Relaxed point defects in InGaN2 (I-42d)

Each is one defect in a periodic cell, named by the atoms that it adds and removes. Nearby atoms may have rearranged, and its site needn't be the most stable one. Unless it was free, the lattice is the bulk crystal's, which may come from another functional.

One N vacancy (Ga20In20N39), relaxed in r2SCAN:
79
Lattice="-4.7707 0 9.3642 -9.5414 4.7707 0 -16.6975 -7.1561 14.0463" pbc="T T T"
N -3.403 1.187 1.161
Ga -2.382 -0.006 2.338
In -9.558 2.372 2.332
N -3.576 -1.02 3.509
N -5.964 1.011 3.501
Ga -9.542 -0.002 4.689
Ga -4.765 0 4.677
In -7.155 2.339 4.714
In -11.929 2.385 4.685
N -5.787 -1.181 5.861
N -13.297 1.212 5.874
N -8.527 1.177 5.88
N -10.567 3.58 5.863
Ga -9.556 -2.389 7.022
In -11.926 0.007 7.026
Ga -14.315 2.413 7.048
Ga -9.547 2.388 7.033
In -7.145 -0.007 7.057
N -10.749 -3.459 8.142
N -13.115 -1.372 8.187
N -8.359 -1.38 8.193
N -15.51 1.37 8.188
N -10.745 1.38 8.205
N -13.139 3.456 8.246
Ga -11.926 -2.412 9.333
In -14.308 0.003 9.347
In -19.09 0.01 9.371
In -9.55 -0.003 9.359
Ga -16.689 2.396 9.363
Ga -11.945 2.39 9.367
N -12.944 -3.581 10.529
N -20.448 -1.195 10.54
N -15.69 -1.18 10.517
N -10.913 -1.213 10.514
N -17.713 1.199 10.531
N -12.949 1.19 10.534
N -15.661 3.596 10.523
In -19.082 -2.385 11.712
In -9.541 -2.382 11.702
In -14.301 -2.348 11.665
Ga -21.455 0.01 11.695
Ga -16.703 0.005 11.706
Ga -11.925 -0.009 11.691
N -15.516 -3.716 12.841
N -20.279 -3.748 12.883
N -22.668 -1.023 12.878
N -17.894 -1.011 12.88
N -13.118 -1.017 12.877
N -20.278 1.021 12.882
N -15.507 1.015 12.882
Ga -14.243 -4.639 13.914
Ga -19.078 -4.77 14.045
In -11.909 -2.365 14.045
In -21.459 -2.38 14.054
In -16.709 -2.374 14.056
Ga -19.079 0.012 14.057
In -16.623 -7.042 14.158
N -22.85 -3.561 15.223
N -18.044 -3.602 15.222
N -13.304 -3.594 15.211
N -20.089 -1.199 15.22
N -15.333 -1.194 15.219
In -16.625 -4.884 16.279
In -21.453 -4.789 16.388
Ga -19.064 -2.402 16.386
In -21.454 -0.005 16.381
Ga -23.793 -2.515 16.516
N -17.873 -6.141 17.544
N -25.063 -3.44 17.592
N -20.277 -3.407 17.551
N -22.672 -1.362 17.552
In -19.064 -4.773 18.707
Ga -26.252 -2.382 18.744
Ga -21.459 -2.397 18.733
N -20.442 -5.956 19.884
N -22.494 -3.579 19.894
Ga -21.471 -4.776 21.052
In -28.643 -2.389 21.065
N -22.64 -5.786 22.249

One Ga vacancy (Ga19In20N40, net moment 3 μB), relaxed in r2SCAN:
79
Lattice="-4.7707 0 9.3642 -9.5414 4.7707 0 -16.6975 -7.1561 14.0463" pbc="T T T"
N -3.427 1.185 1.151
Ga -2.421 -0.032 2.308
In -9.575 2.375 2.328
N -3.587 -1.033 3.504
N -5.955 1.013 3.513
Ga -9.543 0.006 4.686
Ga -4.763 -0.002 4.681
In -11.928 2.384 4.664
In -7.152 2.377 4.701
N -13.295 1.189 5.85
N -5.779 -1.186 5.861
N -8.51 1.18 5.863
N -10.692 3.432 6.024
Ga -9.541 -2.378 7.021
In -11.934 -0.001 7.019
In -7.141 -0.002 7.037
Ga -14.301 2.388 7.024
Ga -9.514 2.342 7.063
N -10.731 -3.395 8.193
N -13.122 -1.372 8.19
N -8.346 -1.369 8.189
N -10.739 1.335 8.213
N -15.498 1.364 8.186
N -13.121 3.408 8.205
In -19.081 -0.004 9.338
Ga -11.934 -2.388 9.365
In -14.314 -0.006 9.357
In -9.552 -0.029 9.368
Ga -16.699 2.374 9.351
Ga -11.927 2.381 9.364
N -12.959 -3.565 10.543
N -15.685 -1.19 10.529
N -10.916 -1.205 10.543
N -17.717 1.192 10.526
N -12.95 1.184 10.528
N -15.691 3.569 10.518
N -20.322 -1.051 10.695
In -19.078 -2.418 11.707
In -14.321 -2.368 11.709
In -9.549 -2.404 11.703
Ga -21.493 0.04 11.739
Ga -16.709 -0.005 11.699
Ga -11.927 0.004 11.707
N -20.26 -3.771 12.886
N -15.505 -3.741 12.876
N -22.662 -1.002 12.889
N -17.891 -1.022 12.877
N -13.123 -1.01 12.879
N -20.282 1.043 12.907
N -15.512 1.011 12.872
Ga -14.31 -4.751 14.046
In -21.45 -2.381 14.02
In -16.698 -2.38 14.048
Ga -19.083 -0.001 14.046
Ga -19.073 -4.78 14.06
In -26.235 -2.387 14.061
In -11.93 -2.359 14.062
N -22.804 -3.579 15.185
N -18.056 -3.577 15.216
N -13.29 -3.567 15.219
N -24.857 -1.183 15.204
N -20.098 -1.199 15.211
N -15.332 -1.188 15.217
Ga -23.809 -2.361 16.343
In -21.468 -4.773 16.386
In -16.663 -4.767 16.383
Ga -19.084 -2.395 16.387
In -21.456 0.006 16.373
N -18.034 -6.007 17.395
N -24.896 -3.543 17.383
N -22.648 -1.357 17.544
N -20.282 -3.404 17.558
In -19.086 -4.766 18.749
Ga -21.471 -2.384 18.723
N -20.452 -5.961 19.904
N -22.48 -3.582 19.899
Ga -21.465 -4.769 21.077
In -28.628 -2.353 21.085
N -22.65 -5.791 22.25
